Relaxed structures: Im-3m Mo(110) on Pnma Ni2Si(001)

8 cells of Mo(110) on 3 of Ni2Si(001), with [001] along [1-10]; the film is strained by +1.7% and −4.5% in the plane and +0.8% along its normal. The learned potential PET-MAD placed the film on the substrate, for up to three pairs of terminations. DFT then relaxed up to 6 Å on each side of the interface, with the rest of the substrate held and the rest of the film rigid, and the same atoms of each slab alone.

The interface (Mo48Ni48Si24), relaxed in r2SCAN+rVV10:
120
Lattice="3.698 4.9128 0 -7.396 4.9128 0 0 0 40.32" pbc="T T F"
Ni 0.925 1.605 7.267
Ni -2.773 6.518 7.267
Ni 0.925 6.518 7.267
Si -2.773 3.96 7.476
Si 0.925 3.96 7.476
Si -2.773 8.873 7.476
Ni -4.624 5.164 8.205
Ni -0.926 5.164 8.205
Ni 2.772 5.164 8.205
Ni -0.925 2.745 8.569
Ni -4.623 7.658 8.569
Ni -0.925 7.658 8.569
Si 0.926 1.534 9.435
Si -2.772 6.447 9.435
Si 0.926 6.447 9.435
Ni -2.774 4.099 9.775
Ni 0.924 4.099 9.775
Ni -2.774 9.011 9.775
Ni -0.923 0.856 10.607
Ni -4.621 5.769 10.607
Ni -0.923 5.769 10.607
Si -4.621 3.45 10.938
Si -0.923 3.449 10.938
Si -4.621 8.362 10.938
Ni -2.773 2.253 11.66
Ni 0.925 2.253 11.66
Ni -2.773 7.166 11.66
Ni -6.471 4.702 12.222
Ni -2.774 4.702 12.222
Ni 0.924 4.702 12.222
Si -0.924 1.026 12.869
Si -4.622 5.939 12.869
Si -0.925 5.939 12.869
Ni -4.623 3.296 13.249
Ni -0.925 3.296 13.249
Ni -4.623 8.209 13.249
Ni 0.924 1.616 14.086
Ni -2.774 6.529 14.086
Ni 0.924 6.529 14.086
Si -2.774 3.886 14.466
Si 0.924 3.886 14.466
Si -2.774 8.799 14.466
Ni -4.614 5.121 15.099
Ni -0.93 5.128 15.12
Ni 2.777 5.13 15.118
Ni -0.928 2.664 15.696
Ni -4.617 7.565 15.696
Ni -0.902 7.571 15.703
Si 0.935 1.434 16.383
Si -2.759 6.343 16.382
Si 0.926 6.378 16.423
Ni 0.934 4.091 16.715
Ni -2.748 8.97 16.714
Ni -2.764 4.072 16.794
Ni -0.913 0.9 17.607
Ni -4.605 5.704 17.578
Ni -0.914 5.739 17.626
Si -4.608 3.411 17.925
Si -0.902 3.42 17.899
Si -4.603 8.385 17.879
Ni 1.01 2.191 18.643
Ni -2.793 7.074 18.647
Ni -2.775 2.231 18.792
Ni -6.5 4.68 19.089
Ni 0.99 4.663 19.124
Ni -2.746 4.676 19.435
Si -4.641 5.871 19.881
Si -0.819 5.864 19.946
Si -0.93 0.915 19.95
Ni -4.821 3.275 20.129
Ni -0.749 3.252 20.094
Ni -4.53 8.185 20.11
Mo 1.212 4.508 21.828
Mo -2.499 6.941 21.849
Mo 0.47 7.027 21.922
Mo -3.261 9.477 21.897
Mo -4.231 4.554 22.087
Mo -1.514 4.577 22.077
Mo -5.214 6.993 22.137
Mo -0.535 2.024 22.203
Mo 2.225 5.737 24.244
Mo -0.55 5.768 24.19
Mo -4.248 8.224 24.2
Mo -1.478 8.204 24.193
Mo -2.41 3.295 24.259
Mo 0.371 3.323 24.289
Mo -6.091 5.738 24.302
Mo -3.322 5.772 24.275
Mo -0.555 2.074 26.5
Mo -4.242 4.524 26.495
Mo -1.474 4.532 26.499
Mo 1.298 4.526 26.478
Mo -5.168 6.985 26.499
Mo -2.396 6.984 26.464
Mo 0.373 6.987 26.477
Mo -3.318 9.44 26.479
Mo -2.397 3.302 28.725
Mo 0.377 3.302 28.725
Mo -6.095 5.758 28.725
Mo -3.321 5.758 28.725
Mo -0.548 5.758 28.725
Mo 2.226 5.758 28.725
Mo -4.246 8.214 28.725
Mo -1.472 8.214 28.725
Mo -0.547 2.074 30.966
Mo -4.245 4.53 30.966
Mo -1.472 4.53 30.966
Mo 1.302 4.53 30.966
Mo -5.17 6.987 30.966
Mo -2.396 6.987 30.966
Mo 0.377 6.987 30.966
Mo -3.321 9.443 30.966
Mo -2.399 3.304 33.118
Mo 0.375 3.304 33.118
Mo -6.097 5.76 33.118
Mo -3.323 5.76 33.118
Mo -0.55 5.76 33.118
Mo 2.224 5.76 33.118
Mo -4.248 8.217 33.118
Mo -1.474 8.217 33.118

The strained slab of Im-3m Mo(110) alone (Mo48), relaxed in r2SCAN+rVV10:
48
Lattice="3.698 4.9128 0 -7.396 4.9128 0 0 0 25.6" pbc="T T F"
Mo -0.516 2.069 7.266
Mo -4.214 4.525 7.266
Mo -1.441 4.525 7.266
Mo 1.333 4.525 7.266
Mo -5.139 6.981 7.266
Mo -2.365 6.981 7.266
Mo 0.408 6.981 7.266
Mo -3.29 9.438 7.266
Mo -2.366 3.297 9.418
Mo 0.408 3.297 9.418
Mo -6.064 5.754 9.418
Mo -3.29 5.754 9.418
Mo -0.517 5.754 9.418
Mo 2.257 5.754 9.418
Mo -4.215 8.21 9.418
Mo -1.441 8.21 9.418
Mo -0.516 2.069 11.672
Mo -4.214 4.525 11.672
Mo -1.44 4.525 11.672
Mo 1.333 4.525 11.672
Mo -5.138 6.982 11.672
Mo -2.365 6.982 11.672
Mo 0.409 6.982 11.672
Mo -3.289 9.438 11.672
Mo -2.365 3.297 13.915
Mo 0.409 3.297 13.915
Mo -6.063 5.753 13.915
Mo -3.289 5.753 13.915
Mo -0.516 5.753 13.915
Mo 2.258 5.753 13.915
Mo -4.214 8.21 13.915
Mo -1.44 8.21 13.915
Mo -0.515 2.069 16.156
Mo -4.213 4.525 16.156
Mo -1.44 4.525 16.156
Mo 1.334 4.525 16.156
Mo -5.138 6.982 16.156
Mo -2.364 6.982 16.156
Mo 0.409 6.982 16.156
Mo -3.289 9.438 16.156
Mo -2.367 3.299 18.308
Mo 0.407 3.299 18.308
Mo -6.065 5.755 18.308
Mo -3.291 5.755 18.308
Mo -0.518 5.755 18.308
Mo 2.256 5.755 18.308
Mo -4.216 8.212 18.308
Mo -1.442 8.212 18.308

The interface (Mo48Ni48Si24), relaxed in r2SCAN+rVV10:
120
Lattice="3.698 4.9128 0 -7.396 4.9128 0 0 0 40.32" pbc="T T F"
Ni -4.622 5.027 7.228
Ni -0.924 5.027 7.228
Ni 2.774 5.027 7.228
Ni -0.925 2.608 7.687
Ni -4.623 7.521 7.687
Ni -0.926 7.521 7.687
Si 0.924 1.34 8.002
Si -2.774 6.252 8.002
Si 0.924 6.253 8.002
Ni -2.774 4.005 8.547
Ni 0.924 4.005 8.547
Ni -2.774 8.918 8.547
Ni -0.925 0.775 9.481
Ni -4.623 5.688 9.481
Ni -0.925 5.688 9.481
Si -4.622 3.423 9.793
Si -0.923 3.423 9.793
Si -4.622 8.336 9.793
Ni -2.773 2.183 10.444
Ni 0.925 2.183 10.444
Ni -2.773 7.096 10.444
Ni -6.473 4.636 11.032
Ni -2.775 4.636 11.032
Ni 0.923 4.636 11.032
Si -0.924 0.967 11.71
Si -4.622 5.88 11.71
Si -0.924 5.88 11.71
Ni -4.623 3.257 12.074
Ni -0.925 3.257 12.074
Ni -4.623 8.17 12.074
Ni 0.924 1.616 12.904
Ni -2.774 6.529 12.904
Ni 0.924 6.529 12.904
Si -2.774 3.886 13.284
Si 0.924 3.886 13.284
Si -2.774 8.799 13.284
Ni -4.622 5.123 13.931
Ni -0.925 5.123 13.931
Ni 2.773 5.123 13.931
Ni -0.925 2.667 14.538
Ni -4.622 7.58 14.538
Ni -0.924 7.58 14.538
Si 0.916 1.425 15.185
Si 0.929 6.316 15.177
Si -2.77 6.358 15.191
Ni -2.771 4.091 15.543
Ni 0.947 4.045 15.562
Ni -2.795 8.975 15.565
Ni -0.924 0.81 16.417
Ni -4.626 5.774 16.396
Ni -0.923 5.759 16.416
Si -4.614 3.484 16.754
Si -0.93 3.491 16.753
Si -4.62 8.385 16.895
Ni -2.76 2.229 17.382
Ni 0.904 2.233 17.418
Ni -2.773 7.171 17.432
Ni -6.4 4.71 17.996
Ni -2.835 4.735 17.971
Ni 0.947 4.684 17.983
Si -0.891 0.895 18.745
Si -0.93 5.787 18.735
Si -4.634 6.089 18.661
Ni -4.57 3.113 19.014
Ni -1.008 3.183 19.011
Ni -4.578 8.306 19.391
Ni 0.918 1.641 19.938
Ni -2.785 6.488 19.913
Ni 0.96 6.458 19.914
Si -6.214 4.13 20.143
Si -2.834 4.064 20.11
Si 0.714 4.077 20.112
Mo -0.493 0.4 21.921
Mo -4.206 2.85 21.922
Mo -1.265 2.907 21.882
Mo -4.974 5.396 21.993
Mo -3.241 7.8 22.143
Mo 1.461 2.875 22.153
Mo -2.252 5.33 22.188
Mo 0.489 5.403 22.207
Mo 0.49 1.647 24.248
Mo -2.265 1.679 24.268
Mo -5.974 4.127 24.25
Mo -3.189 4.095 24.26
Mo -0.418 4.095 24.33
Mo 2.356 4.129 24.329
Mo -4.127 6.559 24.317
Mo -1.353 6.585 24.329
Mo -0.422 0.428 26.519
Mo -4.124 2.887 26.523
Mo -1.346 2.889 26.523
Mo 1.424 2.882 26.543
Mo -5.045 5.346 26.521
Mo -2.276 5.341 26.547
Mo 0.505 5.345 26.545
Mo -3.196 7.804 26.548
Mo -2.273 1.659 28.773
Mo 0.501 1.659 28.773
Mo -5.971 4.116 28.773
Mo -3.197 4.116 28.773
Mo -0.424 4.116 28.773
Mo 2.35 4.116 28.773
Mo -4.122 6.572 28.773
Mo -1.348 6.572 28.773
Mo -0.423 0.431 31.014
Mo -4.121 2.888 31.014
Mo -1.348 2.888 31.014
Mo 1.426 2.888 31.014
Mo -5.046 5.344 31.014
Mo -2.272 5.344 31.014
Mo 0.501 5.344 31.014
Mo -3.197 7.801 31.014
Mo -2.275 1.661 33.166
Mo 0.499 1.661 33.166
Mo -5.973 4.118 33.166
Mo -3.199 4.118 33.166
Mo -0.426 4.118 33.166
Mo 2.348 4.118 33.166
Mo -4.124 6.574 33.166
Mo -1.35 6.574 33.166

The interface (Mo48Ni48Si24), relaxed in r2SCAN+rVV10:
120
Lattice="3.698 4.9128 0 -7.396 4.9128 0 0 0 40.32" pbc="T T F"
Ni -6.473 4.707 7.239
Ni -2.775 4.707 7.239
Ni 0.923 4.707 7.239
Si -0.926 0.964 7.722
Si -4.623 5.877 7.722
Si -0.926 5.877 7.722
Ni -4.625 3.278 8.101
Ni -0.927 3.278 8.101
Ni -4.625 8.191 8.101
Ni 0.923 1.688 8.895
Ni -2.775 6.601 8.895
Ni 0.923 6.601 8.895
Si -2.774 3.917 9.321
Si 0.924 3.917 9.321
Si -2.774 8.83 9.321
Ni -4.625 5.171 10.01
Ni -0.927 5.171 10.01
Ni 2.771 5.171 10.01
Ni -0.926 2.707 10.563
Ni -4.624 7.62 10.563
Ni -0.926 7.62 10.563
Si 0.924 1.476 11.201
Si -2.774 6.389 11.201
Si 0.924 6.389 11.201
Ni -2.775 4.104 11.594
Ni 0.923 4.104 11.594
Ni -2.775 9.017 11.594
Ni -0.924 0.84 12.427
Ni -4.622 5.753 12.427
Ni -0.925 5.753 12.427
Si -4.623 3.483 12.807
Si -0.925 3.483 12.807
Si -4.623 8.396 12.807
Ni -2.773 2.246 13.454
Ni 0.924 2.246 13.454
Ni -2.774 7.159 13.454
Ni -6.471 4.702 14.062
Ni -2.774 4.702 14.062
Ni 0.924 4.702 14.062
Si -0.924 1.026 14.709
Si -4.622 5.939 14.709
Si -0.925 5.939 14.709
Ni -4.613 3.326 15.112
Ni -0.936 3.324 15.124
Ni -4.621 8.225 15.112
Ni 0.921 1.649 15.893
Ni -2.768 6.574 15.868
Ni 0.926 6.591 15.892
Si 0.908 3.901 16.326
Si -2.771 8.822 16.345
Si -2.753 3.924 16.39
Ni 2.756 5.168 16.932
Ni -4.609 5.178 16.954
Ni -0.917 5.222 16.984
Ni -4.714 7.57 17.627
Ni -0.856 7.701 17.637
Ni -0.904 2.754 17.696
Si 0.879 1.243 18.085
Si -2.731 6.433 18.073
Si 0.952 6.383 18.126
Ni 0.969 4.251 18.567
Ni -2.852 8.874 18.646
Ni -2.787 4.334 18.674
Ni -0.899 0.831 19.52
Ni -4.861 5.507 19.525
Ni -0.831 5.99 19.607
Si -0.776 3.768 19.848
Si -4.69 8.465 19.88
Si -4.794 3.321 20.026
Ni 0.888 2.282 20.067
Ni -2.53 2.473 20.113
Ni -3.133 6.875 20.18
Mo 1.208 4.739 21.742
Mo -6.965 4.794 21.784
Mo -4.188 4.784 22.033
Mo -0.653 2.237 22.054
Mo -1.531 4.762 22.051
Mo -5.1 7.193 22.111
Mo 0.273 7.16 22.247
Mo -2.307 7.257 22.305
Mo -1.468 1.019 24.23
Mo 0.359 3.506 24.234
Mo -6.105 5.963 24.23
Mo -2.416 3.509 24.333
Mo -3.324 5.971 24.35
Mo -4.28 8.456 24.255
Mo -5.176 3.546 24.371
Mo -0.54 5.926 24.354
Mo -3.317 2.275 26.547
Mo -0.551 2.273 26.513
Mo -7.037 4.744 26.531
Mo 1.298 4.726 26.535
Mo -5.189 7.196 26.523
Mo -4.261 4.742 26.558
Mo -1.472 4.729 26.55
Mo -2.415 7.196 26.555
Mo -1.481 1.051 28.779
Mo -5.179 3.507 28.779
Mo -2.405 3.507 28.779
Mo 0.368 3.507 28.779
Mo -6.103 5.964 28.779
Mo -3.33 5.964 28.779
Mo -0.556 5.964 28.779
Mo -4.254 8.42 28.779
Mo -3.329 2.28 31.02
Mo -0.556 2.28 31.02
Mo -7.027 4.736 31.02
Mo -4.254 4.736 31.02
Mo -1.48 4.736 31.02
Mo 1.293 4.736 31.02
Mo -5.178 7.192 31.02
Mo -2.405 7.192 31.02
Mo -1.483 1.053 33.173
Mo -5.181 3.51 33.173
Mo -2.407 3.51 33.173
Mo 0.366 3.51 33.173
Mo -6.105 5.966 33.173
Mo -3.332 5.966 33.173
Mo -0.558 5.966 33.173
Mo -4.256 8.422 33.173
